Relaxed structures: Pca21 ZrO2(110) on Fm-3m GeTe(110)

2 cells of ZrO2(110) on 3 of GeTe(110), with [1-10] along [1-1-2]; the film is strained by +1.2% and −0.4% in the plane and −0.1% along its normal. The learned potential PET-MAD placed the film on the substrate, for up to three pairs of terminations. DFT then relaxed up to 6 Å on each side of the interface, with the rest of the substrate held and the rest of the film rigid, and the same atoms of each slab alone.

The strained slab of Pca21 ZrO2(110) alone (80 O and 40 Zr atoms), relaxed in r2SCAN+rVV10:
120
Lattice="4.2036 5.9447 0 -8.4071 5.9447 0 0 0 30.24" pbc="T T F"
O 2.758 4.085 6.742
O -1.446 7.057 6.742
O -2.069 2.186 6.784
O -6.272 5.158 6.785
O 0.81 5.611 6.947
O -3.393 8.584 6.947
Zr 0.87 3.486 7.182
Zr 2.737 6.296 7.22
Zr -3.333 6.458 7.181
Zr -1.467 9.268 7.22
O 0.488 1.427 7.273
O -3.715 4.399 7.273
O -0.83 4.202 8.116
O -5.034 7.175 8.116
Zr -2.521 3.149 8.534
Zr -6.725 6.122 8.534
Zr -0.342 6.265 8.51
Zr -4.545 9.237 8.511
O 3.784 5.413 8.836
O -0.42 8.385 8.836
O 1.717 3.361 8.953
O -2.487 6.333 8.953
O 1.745 6.955 8.965
O -2.459 9.927 8.966
O 0.804 1.215 10.335
O -3.399 4.188 10.335
O -0.076 5.381 10.383
O -4.279 8.353 10.383
O -1.226 2.793 10.503
O -5.43 5.765 10.503
Zr 3.001 6.499 10.643
Zr -1.202 9.472 10.643
Zr 0.766 3.419 10.787
Zr -3.438 6.391 10.787
O 2.523 4.603 11.238
O -1.681 7.575 11.238
O 1.282 7.315 11.702
O -2.921 10.288 11.702
Zr -2.375 3.388 12.207
Zr -6.578 6.361 12.207
Zr -0.344 6.263 12.333
Zr -4.548 9.235 12.333
O 1.737 2.535 12.457
O -2.467 5.508 12.457
O -0.309 0.61 12.555
O -4.513 3.582 12.555
O -0.286 4.129 12.587
O -4.49 7.102 12.587
O -2.111 2.521 14.035
O 2.989 4.296 14.003
O -6.314 5.494 14.035
O -1.214 7.268 14.003
O 0.964 5.893 14.132
O -3.24 8.865 14.132
Zr 0.954 3.642 14.257
Zr -3.249 6.614 14.257
Zr 2.988 6.516 14.381
Zr -1.215 9.488 14.381
O 0.504 1.758 14.888
O -3.699 4.731 14.888
O -0.735 4.462 15.352
O -4.938 7.435 15.352
Zr -0.188 6.48 15.857
Zr -4.392 9.452 15.857
Zr -2.362 3.41 15.983
Zr -6.565 6.382 15.983
O 3.923 5.627 16.107
O -0.281 8.599 16.107
O 1.877 3.701 16.205
O -2.326 6.674 16.205
O 1.9 7.221 16.237
O -2.304 10.193 16.237
O 0.972 1.443 17.653
O -3.232 4.415 17.653
O 0.075 5.613 17.685
O -4.128 8.585 17.685
O -1.054 3.04 17.783
O -5.257 6.013 17.783
Zr -1.063 0.789 17.907
Zr -5.267 3.761 17.907
Zr 0.971 3.663 18.031
Zr -3.233 6.635 18.031
O 2.69 4.85 18.538
O -1.513 7.822 18.538
O 1.459 7.557 19
O -2.744 10.53 19
Zr -2.212 3.666 19.446
Zr -6.416 6.639 19.446
Zr -0.169 6.471 19.591
Zr -4.372 9.443 19.591
O 1.915 2.782 19.737
O -2.289 5.755 19.737
O -0.139 0.829 19.857
O -4.343 3.802 19.857
O -0.13 4.36 19.905
O -4.333 7.333 19.905
O -1.846 2.775 21.281
O 3.193 4.53 21.275
O -6.05 5.747 21.281
O -1.01 7.502 21.275
O 1.118 6.091 21.399
O -3.086 9.064 21.399
Zr -1.061 0.781 21.725
Zr -5.264 3.753 21.725
Zr 1.152 3.88 21.71
Zr -3.051 6.852 21.71
O 0.718 1.94 22.122
O -3.485 4.912 22.122
Zr -2.243 3.526 23.048
O -0.439 4.591 22.976
Zr -6.447 6.498 23.048
Zr -0.063 6.788 23.015
O -4.642 7.564 22.976
Zr -4.267 9.76 23.015
O -0.056 8.835 23.292
O -4.259 11.807 23.292
O -2.186 1.552 23.503
O 2.206 3.789 23.465
O -6.39 4.524 23.503
O -1.997 6.761 23.465

The interface (33 Ge, 80 O, 33 Te and 40 Zr atoms), relaxed in r2SCAN+rVV10:
186
Lattice="4.2036 5.9447 0 -8.4071 5.9447 0 0 0 56" pbc="T T F"
Te 0.003 2.885 7.518
Te -4.201 8.83 7.518
Te 0.002 8.83 7.518
Ge 0.003 0.172 7.812
Ge -4.2 6.117 7.812
Ge 0.003 6.117 7.812
Ge -2.098 3.04 9.406
Ge 2.106 3.04 9.406
Ge -2.098 8.985 9.406
Te -6.303 5.878 9.648
Te -2.099 5.878 9.648
Te 2.104 5.878 9.648
Te 0 2.919 11.849
Te -4.204 8.864 11.849
Te 0 8.864 11.849
Ge 0.002 0.193 11.932
Ge -4.202 6.138 11.932
Ge 0.002 6.138 11.932
Ge -2.102 2.972 13.885
Ge 2.102 2.972 13.885
Te -6.305 5.945 13.885
Te -2.102 5.945 13.885
Te 2.102 5.945 13.885
Ge -2.102 8.917 13.885
Ge 0 0 15.986
Te -4.204 2.972 15.986
Te 0 2.972 15.986
Ge -4.204 5.945 15.986
Ge 0 5.945 15.986
Te -4.204 8.917 15.986
Ge -2.102 2.972 18.088
Ge 2.102 2.972 18.088
Te -6.305 5.945 18.088
Te -2.102 5.945 18.088
Te 2.102 5.945 18.088
Ge -2.102 8.917 18.088
Ge 0 0 20.19
Te -4.204 2.972 20.19
Te 0 2.972 20.19
Ge -4.204 5.945 20.19
Ge 0 5.945 20.19
Te -4.204 8.917 20.19
Ge -2.102 2.972 22.292
Ge 2.102 2.972 22.292
Te -6.305 5.945 22.292
Te -2.102 5.945 22.292
Te 2.102 5.945 22.292
Ge -2.102 8.917 22.292
Ge -0.018 6.166 24.245
Te -0.019 2.964 24.338
Ge -4.136 6.152 24.336
Te -4.181 8.902 24.303
Ge -0.118 0.197 24.353
Te -0.017 8.899 24.352
Ge -2.089 3.136 26.461
Te -2.113 5.936 26.474
Te 2.193 5.944 26.555
Ge -6.161 9.086 26.583
Te -6.261 5.896 26.696
Ge -2.113 8.957 26.735
Ge -4.076 6.223 28.346
Ge -0.042 0.355 28.375
Te 0.075 3.026 28.359
Te 0.034 8.878 28.525
Te -4.237 8.891 28.558
Ge -0.275 6.427 29.834
O 2.144 4.662 30.626
O -1.798 7.269 30.592
Zr 2.987 6.418 31.221
Zr -1.237 9.418 31.231
Zr 0.867 3.256 31.327
O -5.383 5.544 31.404
Zr -3.376 6.167 31.383
O 0.817 6.846 31.363
O -7.488 7.131 31.403
O -1.147 2.599 31.493
O -3.259 4.197 31.476
O -3.196 9.537 31.515
O 0.052 4.439 32.834
O 3.346 5.525 32.932
O -4.211 7.308 32.866
Zr -6.275 6.625 33.031
O -0.882 8.505 32.951
O -6.212 8.892 33.002
Zr -2.002 3.659 33.061
O -2.019 5.925 33.051
Zr -4.156 9.511 33.246
Zr 0.02 6.585 33.306
O -2.464 1.764 33.762
O -6.683 4.784 33.807
O 0.469 1.548 34.216
O -3.728 4.5 34.238
Zr 1.044 3.536 34.752
Zr -3.198 6.505 34.766
Zr 3.087 6.419 34.89
Zr -1.125 9.41 34.888
O 0.966 5.656 35.008
O -3.239 8.623 34.986
O -1.081 3.734 35.069
O -5.306 6.718 35.081
O -1.047 7.259 35.121
O -5.263 10.23 35.125
O -1.983 1.484 36.532
O -6.186 4.456 36.532
O 1.325 2.681 36.564
O -2.879 5.654 36.564
O -4.008 3.081 36.662
O -8.211 6.053 36.662
Zr 0.186 6.774 36.786
Zr -4.018 9.746 36.786
Zr -1.983 3.703 36.91
Zr -6.187 6.676 36.91
O -0.264 4.891 37.418
O -4.468 7.863 37.418
O 2.701 4.622 37.881
O -1.503 7.595 37.881
Zr -0.957 0.695 38.386
Zr -5.16 3.668 38.386
Zr 1.074 3.57 38.512
Zr -3.13 6.542 38.512
O -1.049 2.815 38.636
O -5.252 5.787 38.636
O 1.109 6.834 38.734
O -3.095 9.806 38.734
O -3.072 4.409 38.767
O -7.276 7.381 38.767
O 0.203 4.575 40.182
O 3.511 5.773 40.214
O -4 7.548 40.182
O -0.693 8.745 40.214
O -1.822 6.172 40.312
O -6.025 9.145 40.312
Zr -1.831 3.921 40.436
Zr -6.035 6.893 40.436
Zr 0.203 6.795 40.56
Zr -4.001 9.767 40.56
O -2.281 2.038 41.068
O -6.485 5.01 41.068
O 0.683 1.769 41.531
O -3.52 4.742 41.531
Zr 1.23 3.787 42.036
Zr -2.974 6.759 42.036
Zr -0.944 0.717 42.162
Zr -5.147 3.689 42.162
O 1.137 5.906 42.286
O -3.066 8.879 42.286
O -0.908 3.981 42.385
O -5.112 6.953 42.385
O -0.886 7.501 42.417
O -5.089 10.473 42.417
O -1.821 1.72 43.825
O -6.025 4.692 43.825
O 1.493 2.929 43.872
O -3.833 3.325 43.945
O -2.711 5.901 43.872
O -8.037 6.297 43.945
Zr 0.337 7.014 44.05
Zr -3.867 9.987 44.05
Zr -1.812 4.006 44.178
Zr -6.016 6.979 44.178
O -0.113 5.178 44.76
O -4.316 8.15 44.76
O 2.835 4.881 45.141
O -1.369 7.854 45.141
Zr -0.788 0.937 45.652
Zr -4.992 3.909 45.652
O -0.853 3.078 45.92
O -5.056 6.05 45.92
Zr 1.284 3.859 45.985
Zr -2.919 6.831 45.985
O 1.256 7.18 46.008
O -2.947 10.152 46.008
O -2.942 4.64 46.09
O -7.145 7.613 46.09
O 3.518 5.996 47.436
O -0.685 8.969 47.436
Zr -1.553 4.196 47.539
Zr -5.757 7.168 47.539
O 0.387 4.803 47.602
O -1.622 6.3 47.598
O -3.817 7.776 47.602
O -5.825 9.272 47.598
Zr 0.323 7.315 47.7
Zr -3.88 10.288 47.7
O -2.407 2.629 48.472
O -6.611 5.601 48.472

The strained slab of Pca21 ZrO2(110) alone (80 O and 40 Zr atoms), relaxed in r2SCAN+rVV10:
120
Lattice="4.2036 5.9447 0 -8.4071 5.9447 0 0 0 32" pbc="T T F"
O 2.106 4.535 7.007
O -2.097 7.508 7.007
Zr 2.816 6.324 7.767
Zr -1.389 9.297 7.767
O -1.093 2.558 7.88
Zr 0.909 3.195 7.927
O -3.217 4.133 7.884
O -5.297 5.531 7.88
Zr -3.294 6.168 7.927
O -7.422 7.104 7.884
O 0.921 6.744 8.051
O -3.284 9.716 8.051
O 0.035 4.351 9.382
O -4.168 7.323 9.382
Zr -2.028 3.601 9.498
O 3.244 5.493 9.468
O -2 5.881 9.546
Zr -6.231 6.573 9.498
O -0.959 8.466 9.467
O -6.204 8.853 9.546
Zr 0.039 6.532 9.817
Zr -4.165 9.505 9.818
O -2.475 1.801 10.343
O -6.678 4.773 10.343
O 0.466 1.514 10.708
O -3.738 4.487 10.708
Zr 1.015 3.506 11.292
Zr -3.188 6.478 11.292
Zr 3.089 6.418 11.421
Zr -1.115 9.39 11.421
O 0.977 5.633 11.53
O -3.227 8.605 11.53
O -1.08 3.721 11.604
O -5.283 6.693 11.604
O -1.046 7.242 11.652
O -5.25 10.214 11.652
O -1.975 1.462 13.058
O 1.332 2.66 13.09
O -6.178 4.435 13.058
O -2.871 5.633 13.09
O -4 3.06 13.187
O -8.204 6.032 13.187
Zr 0.194 6.753 13.312
Zr -4.01 9.725 13.312
Zr -1.975 3.682 13.436
Zr -6.179 6.655 13.436
O -0.256 4.87 13.943
O -4.46 7.842 13.943
O 2.708 4.601 14.407
O -1.495 7.574 14.407
Zr -0.949 0.674 14.912
Zr -5.152 3.647 14.912
Zr 1.081 3.549 15.038
Zr -3.122 6.521 15.038
O -1.041 2.793 15.162
O -5.245 5.766 15.162
O -3.064 4.388 15.292
O 1.117 6.813 15.26
O -7.268 7.36 15.292
O -3.087 9.785 15.26
O 0.211 4.554 16.708
O 3.519 5.752 16.74
O -3.992 7.527 16.708
O -0.685 8.724 16.74
O -1.814 6.151 16.837
O -6.017 9.124 16.837
Zr -1.824 3.9 16.962
Zr -6.027 6.872 16.962
Zr 0.211 6.774 17.086
Zr -3.993 9.746 17.086
O -2.273 2.017 17.593
O -6.477 4.989 17.593
O 0.691 1.748 18.057
O -3.513 4.721 18.057
Zr 1.238 3.766 18.562
Zr -2.966 6.738 18.562
Zr -0.936 0.696 18.688
Zr -5.139 3.668 18.688
O 1.145 5.885 18.812
O -3.058 8.858 18.812
O -0.901 3.96 18.91
O -5.104 6.932 18.91
O -0.878 7.479 18.942
O -5.081 10.452 18.942
O -1.813 1.699 20.35
O 1.501 2.907 20.398
O -6.017 4.671 20.35
O -2.703 5.88 20.398
O -3.825 3.303 20.471
O -8.029 6.276 20.471
Zr 0.345 6.993 20.576
Zr -3.859 9.966 20.576
Zr -1.804 3.985 20.704
Zr -6.008 6.958 20.704
O -0.105 5.157 21.286
O -4.308 8.129 21.286
O 2.843 4.86 21.667
O -1.361 7.833 21.667
Zr -0.78 0.916 22.178
Zr -4.984 3.888 22.178
O -0.845 3.057 22.446
O -5.048 6.029 22.446
Zr 1.292 3.838 22.511
Zr -2.912 6.81 22.511
O 1.264 7.159 22.534
O -2.939 10.131 22.534
O -2.934 4.619 22.616
O -7.137 7.592 22.616
O 3.526 5.975 23.962
O -0.677 8.947 23.962
Zr -1.545 4.175 24.065
O 0.395 4.782 24.128
O -1.614 6.278 24.123
Zr -5.749 7.147 24.065
O -3.809 7.754 24.128
O -5.818 9.251 24.123
Zr 0.331 7.294 24.226
Zr -3.873 10.267 24.226
O -2.4 2.608 24.998
O -6.603 5.58 24.998
